Relaxed structures from a DFT study of Ca on In's site in In2O3 (Ia-3); on the In site with 6 O at a mean 2.18 Å

They can include metastable forms, forms that only their symmetry keeps from distorting, and reference structures, such as a clean host or a free molecule. Many lattices were held, and may come from another functional. Learned potentials proposed many of the starting structures, and made any amorphous part.

A supercell with the defect (1 Ca, 63 In and 96 O atoms, charge +1, net moment 2 μB), relaxed in HSE06:
160
Lattice="0 -10.157 -10.157 0 -10.157 10.157 -10.157 0 10.157" pbc="T T T"
In -2.177 -10.177 -7.614
O -0.969 -11.591 -6.422
O -1.423 -8.818 -6.05
In -2.546 -12.356 -5.08
In -0.005 -10.16 -5.09
In 0 -5.078 -5.078
O -1.396 -13.893 -4.12
O -3.653 -8.816 -4.097
O -4.126 -11.563 -3.743
O -1.354 -11.139 -3.663
O -0.982 -6.496 -3.737
In -0.005 -12.69 -2.886
In -2.097 -15.258 -2.583
In -2.892 -10.175 -2.545
In -2.204 -5.073 -2.538
In -5.214 -12.618 -2.266
In -0.044 -7.637 -2.218
O -3.783 -14.234 -1.716
O -6.439 -11.064 -1.412
O -1.362 -9.207 -1.416
O -1.04 -13.795 -1.327
O -4.113 -8.781 -1.336
O -0.977 -3.658 -1.345
O -1.412 -16.558 -0.975
O -3.677 -11.605 -0.992
O -1.446 -6.433 -0.969
In -7.641 -12.352 -0.014
In -5.084 -10.169 0.018
In 0 -10.157 0
In -2.551 -7.969 0.005
In -5.079 -5.078 0
In -0.016 -5.086 -0.017
In -2.545 -2.882 -0.005
In 0 0 0
In -2.469 -12.974 0.081
O -1.39 -11.456 1.002
O -6.499 -8.819 0.982
O -3.665 -6.429 0.988
O -1.418 -1.353 0.964
O -3.576 -16.638 1.067
O -0.956 -18.907 1.35
O -3.988 -13.746 1.339
O -6.051 -11.596 1.333
O -0.962 -8.714 1.343
O -4.109 -3.651 1.343
O -1.283 -14.246 1.445
O -8.813 -11.14 1.417
O -3.73 -9.2 1.423
O -6.416 -6.054 1.419
O -1.34 -4.122 1.42
In -5.081 -7.622 2.204
In -0.01 -2.537 2.183
In -2.847 -15.231 2.546
In -7.274 -10.169 2.537
In -2.887 -5.076 2.542
In -2.185 -10.137 2.563
In -5.04 -12.687 2.863
In -10.152 -7.619 2.886
In -5.08 -2.53 2.878
O -6.395 -14.308 3.572
O -6.412 -4.104 3.633
O -1.324 -16.207 3.665
O -0.958 -11.571 3.743
O -3.724 -11.116 3.667
O -8.81 -9.195 3.654
O -6.046 -8.748 3.736
O -1.34 -6.049 3.651
O -3.731 -0.976 3.661
O -4.076 -16.661 3.783
O -9.188 -13.789 3.754
O -4.104 -6.504 3.766
O -3.661 -13.892 4.109
O -6.486 -11.528 4.096
O -1.416 -8.809 4.117
O -8.728 -6.424 4.108
O -3.653 -3.741 4.113
In -2.528 -17.435 5.097
In -5.067 -15.246 5.078
In -7.611 -13.035 5.08
In -2.537 -12.349 5.082
In -5.079 -10.157 5.078
In -7.62 -7.965 5.075
In -2.546 -7.279 5.077
In -5.09 -5.067 5.079
In 0 -5.078 5.078
In -7.629 -2.879 5.06
In -5.078 0 5.078
O -6.504 -16.573 6.044
O -1.429 -13.889 6.048
O -8.741 -11.505 6.039
O -6.496 -6.422 6.047
O -3.671 -8.785 6.061
O -6.053 -13.81 6.391
O -4.111 -11.566 6.421
O -9.199 -8.743 6.414
O -0.969 -6.525 6.402
O -6.081 -3.652 6.373
O -6.426 -19.338 6.495
O -3.744 -16.21 6.524
O -8.817 -14.265 6.506
O -1.347 -11.118 6.503
O -6.433 -9.198 6.49
O -8.833 -4.107 6.492
O -3.763 -6.005 6.586
In -5.077 -17.783 7.279
In -0.005 -12.695 7.271
In -5.117 -7.626 7.294
In -7.27 -15.237 7.615
In -7.972 -10.177 7.594
In -2.883 -10.145 7.62
In -7.31 -5.083 7.611
In -10.147 -17.777 7.974
In -5.076 -12.692 7.953
O -8.818 -16.191 8.737
O -3.741 -14.259 8.738
O -6.427 -11.114 8.733
O -1.344 -9.173 8.74
O -8.874 -6.067 8.712
O -6.048 -16.662 8.814
O -9.196 -11.599 8.814
O -4.106 -8.718 8.824
O -6.169 -6.568 8.818
O -9.2 -1.407 8.807
O -6.581 -3.676 9.089
O -8.739 -18.96 9.193
O -6.493 -13.885 9.169
O -3.658 -11.495 9.175
O -8.767 -8.857 9.155
In -5.074 -10.145 10.139
In -7.688 -7.339 10.076
In -7.612 -17.431 10.162
In -10.141 -15.228 10.174
In -7.606 -12.345 10.151
In -2.515 -7.962 10.171
Ca -5.079 -5.078 10.157
O -8.712 -13.881 11.126
O -6.48 -8.709 11.149
O -8.745 -3.756 11.132
O -9.18 -16.656 11.501
O -6.044 -11.532 11.493
O -9.117 -6.519 11.484
O -8.795 -11.106 11.573
O -3.718 -9.25 11.568
O -6.375 -6.081 11.871
In -10.113 -12.676 12.376
In -4.942 -7.695 12.423
In -7.953 -15.241 12.696
In -7.265 -10.139 12.702
In -8.059 -5.056 12.739
In -10.152 -7.624 13.043
O -8.803 -9.175 13.82
O -9.175 -13.818 13.894
O -6.031 -8.75 13.9
O -6.504 -11.498 14.254
O -8.761 -6.421 14.276
In -10.152 -10.154 15.246
In -7.611 -7.957 15.237
O -8.734 -11.495 16.207
O -9.188 -8.723 16.579
In -7.98 -10.136 17.77
